Relaxed surfaces of ZnSnN2La6 (Fm-3m)

Miller indices refer to the conventional cell with roughly a = 10.2 Å. A slab's termination, or an adsorbate's site, needn't be the most stable one. Unless it was free, the lattice is the bulk crystal's, which may come from another functional.

A (100) slab (18 La, 6 N, 3 Sn and 3 Zn atoms), relaxed in r2SCAN with the first 10 atoms held:
30
Lattice="7.213 0 0 0 7.213 0 0 0 28.391" pbc="T T F"
Zn 0 0 12.92
La 3.607 0 12.92
La 0 3.607 12.92
Sn 3.607 3.607 12.92
N 3.607 0 15.471
La 1.803 1.803 15.471
La 5.41 1.803 15.471
N 0 3.607 15.471
La 1.803 5.41 15.471
La 5.41 5.41 15.471
La 3.607 0 7.871
La 0 3.607 7.871
Sn 0 0 8.105
Zn 3.607 3.607 8.443
N 3.607 0 10.187
N 0 3.607 10.187
La 1.813 1.813 10.401
La 5.4 1.813 10.401
La 1.813 5.4 10.401
La 5.4 5.4 10.401
La 3.607 0 18.002
La 0 3.607 18.002
Sn 0 0 18.116
Zn 3.607 3.607 18.054
N 3.607 0 20.463
N 0 3.607 20.463
La 1.803 1.803 20.653
La 5.41 1.803 20.653
La 1.803 5.41 20.653
La 5.41 5.41 20.653

A (110) slab (18 La, 6 N, 3 Sn and 3 Zn atoms), relaxed in r2SCAN:
30
Lattice="7.213 0 0 0 10.2008 0 0 0 26.4596" pbc="T T F"
La 4.848 2.719 8.314
La 2.365 7.482 8.314
La 0 0 9.444
N 6.708 2.539 9.535
N 0.505 7.662 9.535
Sn 3.607 0 9.727
La 0 5.1 9.744
Zn 3.607 5.1 9.968
La 1.965 2.618 11.195
La 5.248 7.583 11.195
La 5.614 2.391 11.757
La 1.599 7.81 11.757
Zn 0 0 13.23
La 3.607 0 13.23
N 3.607 2.562 13.23
Sn 0 5.1 13.23
La 3.607 5.1 13.23
N 3.607 7.639 13.23
La 1.599 2.391 14.702
La 5.614 7.81 14.702
La 5.248 2.618 15.265
La 1.965 7.583 15.265
Zn 3.607 5.1 16.492
Sn 3.607 0 16.733
La 0 5.1 16.715
N 0.505 2.539 16.924
N 6.708 7.662 16.924
La 0 0 17.016
La 2.365 2.719 18.145
La 4.848 7.482 18.145

A (311) slab (24 La, 8 N, 4 Sn and 4 Zn atoms), relaxed in r2SCAN with the first 14 atoms held:
40
Lattice="7.213 0 0 -3.6065 11.9615 0 0 0 27.9426" pbc="T T F"
La 0 5.437 12.433
Zn 3.607 5.437 12.433
La -1.803 11.418 12.433
La 1.803 11.418 12.433
N 3.607 1.087 13.202
La 1.803 2.719 13.971
La 5.41 2.719 13.971
Sn 0 8.699 13.971
La 3.607 8.699 13.971
N 0 4.35 14.74
Zn 0 0 15.509
La 3.607 0 15.509
La -1.803 5.981 15.509
La 1.803 5.981 15.509
La 1.964 1.646 8.006
La 5.249 1.646 8.006
N 3.607 3.207 8.663
La 1.786 4.975 9.226
La 5.427 4.975 9.226
La 3.607 10.721 9.395
Zn 0 11.212 9.666
N 0 6.344 10.169
Sn 0 2.191 10.812
La -1.761 8.101 10.917
La 1.761 8.101 10.917
La 3.607 2.345 11.067
N 3.607 9.815 11.535
N 3.607 7.555 16.439
Sn 3.607 3.268 16.982
La -1.817 9.342 16.95
La 1.817 9.342 16.95
La 0 3.539 17.325
Zn 0 6.907 17.999
N 0 10.84 18.011
La 3.607 6.641 18.563
N 0 1.902 18.834
La 1.828 0.675 18.872
La 5.385 0.675 18.872
Sn 3.607 9.883 19.735
La 0 9.535 19.905

A (111) slab (18 La, 6 N, 3 Sn and 3 Zn atoms), relaxed in r2SCAN with the first 15 atoms held:
30
Lattice="7.213 0 0 -3.6065 6.2467 0 0 0 31.8359" pbc="T T F"
N 3.607 2.082 12.237
Zn 0 0 13.709
La 3.607 0 13.709
La -1.803 3.123 13.709
La 1.803 3.123 13.709
N 0 4.164 15.182
La 0 2.082 16.654
Sn 3.607 2.082 16.654
La -1.803 5.206 16.654
La 1.803 5.206 16.654
N 0 0 18.127
La 1.803 1.041 19.599
La 5.41 1.041 19.599
Zn 0 4.164 19.599
La 3.607 4.164 19.599
La 0 2.002 7.808
La -1.873 5.246 7.808
La 1.873 5.246 7.808
Zn 3.607 2.082 8.187
N 0 0 9.245
Sn 0 4.164 10.701
La 1.804 1.041 10.77
La 5.409 1.041 10.77
La 3.607 4.164 10.77
N 3.607 2.082 21.039
Sn 0 0 22.361
La 3.607 0.037 22.738
La 1.835 3.105 22.738
La 5.378 3.105 22.738
N 0 4.164 23.312
